Relaxed structures from a DFT study of the aqueous cleavage of the Si-N bond of Si(NH2)3-NHSiH3 (a cluster model of silicon nitride) by H2F3⁻; 3 further explicit waters

They can include metastable forms and fragments. Learned potentials proposed many of the starting structures.

The reactants' complex (3 F, 18 H, 4 N, 3 O and 2 Si atoms, charge -1, singlet), relaxed in B3LYP-D4 in a continuum of water:
30
pbc="F F F"
N -0.699 -0.384 0.519
Si 1.083 -0.339 0.958
N 1.427 -1.081 2.44
N 1.327 1.334 1.063
N 1.829 -1.268 -0.263
Si 3.101 -2.434 -0.154
F -1.102 0.776 -1.878
F -4.337 1.033 0.877
F -2.28 1.515 1.781
O -3.717 0.279 -1.737
O -1.086 2.93 -0.277
O 0.962 -0.353 -2.993
H -0.867 -0.021 -0.457
H -1.081 -1.334 0.56
H 1.439 -2.091 2.565
H 1.264 -0.595 3.318
H 0.715 1.998 0.587
H 2.247 1.725 1.249
H 1.583 -1 -1.229
H 4.388 -1.854 0.317
H 2.749 -3.53 0.787
H 3.311 -3.002 -1.508
H -3.385 1.264 1.318
H -1.284 0.223 1.134
H -2.75 0.467 -1.813
H -3.951 0.542 -0.825
H -1.531 2.531 0.501
H -1.084 2.197 -0.938
H 0.171 0.121 -2.616
H 1.56 0.35 -3.286

The products' complex (3 F, 18 H, 4 N, 3 O and 2 Si atoms, charge -1, singlet), relaxed in B3LYP-D4 in a continuum of water:
30
pbc="F F F"
N 1.483 0.94 2.329
Si 1.188 1.126 0.627
N -0.368 1.389 -0.096
N 0.918 -0.8 0.457
N 0.531 -1.572 -2.434
Si 0.969 -0.376 -3.603
F 2.489 0.949 -0.386
F 1.469 2.81 0.732
F -1.547 -1.82 1.269
O -2.476 0.566 1.703
O -2.274 -1.714 -1.215
O -0.914 1.268 3.897
H 2.003 1.685 2.789
H 1.77 0.037 2.7
H -0.556 2.32 -0.462
H -0.758 0.688 -0.723
H 0.031 -1.157 0.873
H 1.685 -1.334 0.875
H 0.938 -2.502 -2.543
H 0.53 -0.661 -5
H 2.448 -0.253 -3.622
H 0.358 0.912 -3.197
H -2.66 -0.831 -1.315
H 0.891 -1.075 -0.545
H -1.819 1.016 1.12
H -2.202 -0.388 1.601
H -2.005 -1.763 -0.251
H -0.462 -1.662 -2.184
H -0.073 1.174 3.385
H -1.59 1.028 3.221

An intermediate (3 F, 18 H, 4 N, 3 O and 2 Si atoms, charge -1, singlet), relaxed in B3LYP-D4 in a continuum of water:
30
pbc="F F F"
N -0.776 1.296 -2.111
Si -0.987 1.022 -0.413
N -1.389 2.102 0.845
N 0.926 1.393 -0.123
N -0.606 -0.736 0.064
Si -1.806 -2.024 -0.295
F -2.631 0.579 -0.635
F 1.914 -1.135 -0.92
F 0.096 -0.953 2.602
O 1.372 1.28 2.801
O 2.294 -2.086 1.541
O 0.629 -1.027 -3.225
H -1.619 1.417 -2.669
H -0.049 1.928 -2.44
H -2.354 2.288 1.102
H -0.726 2.658 1.375
H 1.517 0.661 -0.556
H 1.214 2.298 -0.506
H 0.319 -1.003 -0.359
H -1.101 -3.301 -0.034
H -2.207 -1.96 -1.712
H -2.949 -1.891 0.627
H -0.391 -0.776 1.111
H 1.172 1.406 0.884
H 0.884 0.405 2.789
H 2.286 1.055 3.029
H 2.213 -1.757 0.612
H 1.499 -1.711 1.99
H 0.061 -0.27 -2.955
H 1.193 -1.154 -2.42

An intermediate (3 F, 18 H, 4 N, 3 O and 2 Si atoms, charge -1, singlet), relaxed in B3LYP-D4 in a continuum of water:
30
pbc="F F F"
N -1.414 0.43 -1.201
Si -0.125 -0.653 -0.691
N 1.073 0.94 -0.57
N 0.968 -1.319 -1.893
N 0.071 -0.947 1.009
Si -0.767 -2.133 1.929
F 3.397 0.574 1.205
F -1.18 -2.017 -0.836
F 1.772 0.875 2.794
O 0.186 -0.244 -4.374
O 0.027 2.679 1.778
O -2.446 1.511 1.153
H -2.187 -0.014 -1.693
H -1.168 1.289 -1.69
H 1.237 1.373 -1.483
H 0.678 1.669 0.042
H 1.955 -1.068 -1.846
H 0.893 -2.325 -2.042
H 0.643 -0.314 1.572
H -0.343 -1.97 3.348
H -0.459 -3.535 1.536
H -2.249 -1.991 1.897
H 1.998 0.721 -0.172
H 2.646 0.717 1.978
H 0.452 -0.621 -3.488
H -0.612 0.271 -4.185
H -0.842 2.233 1.66
H 0.61 2.02 2.218
H -2.118 1.075 0.312
H -2.695 0.776 1.733

An intermediate (3 F, 18 H, 4 N, 3 O and 2 Si atoms, charge -1, singlet), relaxed in B3LYP-D4 in a continuum of water:
30
pbc="F F F"
N 0.306 -2.204 -1.215
Si -0.323 -0.624 -0.912
N 0.962 0.688 -0.662
N -0.177 -0.94 1.023
N -1.962 -0.117 -0.75
Si -2.987 0.481 -2.009
F -0.334 -0.249 -2.586
F 0.082 2.713 0.829
F 2.572 -0.405 1.305
O 2.11 1.966 2.426
O -1.528 1.354 2.3
O 3.189 -2.093 -0.624
H 0.18 -2.953 -0.537
H 0.221 -2.57 -2.162
H 1.359 1.014 -1.547
H 0.572 1.534 -0.154
H -0.618 -1.818 1.313
H -0.628 -0.189 1.577
H -2.39 -0.14 0.173
H -4.306 0.773 -1.386
H -2.488 1.737 -2.627
H -3.206 -0.5 -3.103
H 1.74 0.35 -0.056
H 0.817 -0.971 1.318
H 2.319 1.075 2.049
H 1.369 2.295 1.862
H -1.261 1.506 3.218
H -0.927 1.941 1.752
H 3.072 -1.474 0.141
H 2.267 -2.184 -0.953

An intermediate (3 F, 18 H, 4 N, 3 O and 2 Si atoms, charge -1, singlet), relaxed in B3LYP-D4 in a continuum of water:
30
pbc="F F F"
N -0.31 2.846 -0.017
Si 0.125 1.135 0.905
N 1.587 0.843 -0.117
N 0.498 -0.38 2.099
N -0.963 0.159 -0.159
Si -2.679 0.252 -0.147
F -1.235 1.464 1.933
F 1.079 2.093 1.987
F 1.244 -3.014 -1.495
O -0.776 -2.767 0.162
O 2.683 -1.665 0.279
O 0.482 -0.9 -2.789
H 0.412 3.552 0.147
H -1.195 3.249 0.304
H 2.319 1.542 0.006
H 1.403 0.774 -1.118
H 1.128 -1.063 1.66
H 0.945 -0.073 2.966
H -0.571 -0.076 -1.076
H -3.238 1.634 -0.222
H -3.193 -0.478 -1.341
H -3.284 -0.387 1.052
H 2.184 -2.209 -0.382
H -0.357 -0.876 2.361
H -0.15 -1.195 -3.459
H -0.387 2.726 -1.03
H -0.02 -2.933 -0.463
H 2.347 -0.731 0.119
H -0.851 -1.786 0.156
H 0.772 -1.737 -2.322

An intermediate (3 F, 18 H, 4 N, 3 O and 2 Si atoms, charge -1, singlet), relaxed in B3LYP-D4 in a continuum of water:
30
pbc="F F F"
N -1.353 1.004 -0.592
Si -0.029 1.298 0.596
N -1.034 0.467 2.016
N 1.101 2.143 -0.746
N 0.775 -0.406 0.133
Si 2.397 -0.81 0.755
F -0.635 2.816 1.073
F 1.262 1.498 1.721
F 0.992 0.081 -2.554
O -0.902 -2.221 1.35
O -0.773 -1.82 -2.976
O -2.424 -1.559 -0.691
H 0.126 -1.18 0.47
H -2.052 1.748 -0.592
H -2.02 0.741 1.975
H -1.008 -0.581 1.96
H 1.193 1.511 -1.572
H 0.675 3.014 -1.074
H 0.799 -0.447 -0.91
H 2.792 -2.091 0.118
H 2.339 -0.999 2.217
H 3.366 0.235 0.366
H -0.106 -1.094 -2.837
H 2.039 2.379 -0.413
H -0.42 -3.028 1.577
H -1.027 0.911 -1.555
H -1.893 -1.97 0.055
H -0.689 0.739 2.94
H -2.139 -0.6 -0.627
H -1.355 -1.777 -2.183

An intermediate (3 F, 18 H, 4 N, 3 O and 2 Si atoms, charge -1, singlet), relaxed in B3LYP-D4 in a continuum of water:
30
pbc="F F F"
N 1.062 1.744 -0.189
Si 1.006 0.08 0.891
N 1.934 -0.752 -0.433
N 0.84 -1.393 1.946
N -0.702 -0.387 -0.062
Si -2.231 -0.2 0.848
F -0.015 1.002 1.952
F 2.404 0.714 1.67
F -0.848 1.355 -2.224
O -0.587 -3.376 0.773
O 1.197 -0.175 -3.041
O -2.383 3.276 -1.408
H 0.862 2.562 0.391
H 0.4 1.758 -0.985
H 1.851 -1.77 -0.388
H 2.935 -0.556 -0.372
H -0.029 -2.665 1.243
H 1.75 -1.819 2.128
H -0.786 0.161 -0.944
H -2.572 1.233 0.93
H -3.287 -0.896 0.07
H -2.128 -0.828 2.177
H 1.494 -0.4 -2.106
H 0.438 -1.189 2.862
H -2.663 3.014 -0.519
H 1.997 1.882 -0.582
H 0.057 -3.941 0.321
H 0.418 0.406 -2.879
H -0.612 -1.367 -0.352
H -1.804 2.526 -1.72
